Relaxed crystal structures

SrGeN2 (I-4m2), relaxed in r2SCAN:
{"group": "I-4m2", "cell": {"a": 3.087, "c": 11.029}, "sites": [["Sr", "2a", 0, 0, 0], ["Ge", "2c", 0, 0.5, 0.25], ["N", "4e", 0, 0, 0.3528]]}

Sr2BeN2 (C2/m), relaxed in r2SCAN:
{"group": "C2/m", "cell": {"a": 12.162, "b": 3.916, "c": 9.799, "beta": 130.44}, "sites": [["Sr", "4i", 0.7538, 0, 0.3494], ["Sr", "4i", 0.395, 0, 0.1558], ["Be", "4i", 0.0341, 0, 0.1201], ["N", "4i", 0.085, 0, 0.319], ["N", "4i", 0.1436, 0, 0.0731]]}

Sr2BeN2 (R-3m), relaxed in r2SCAN:
{"group": "R-3m", "cell": {"a": 4.48, "c": 17.529}, "sites": [["Sr", "6c", 0, 0, 0.2341], ["Be", "3a", 0, 0, 0], ["N", "6c", 0, 0, 0.087]]}
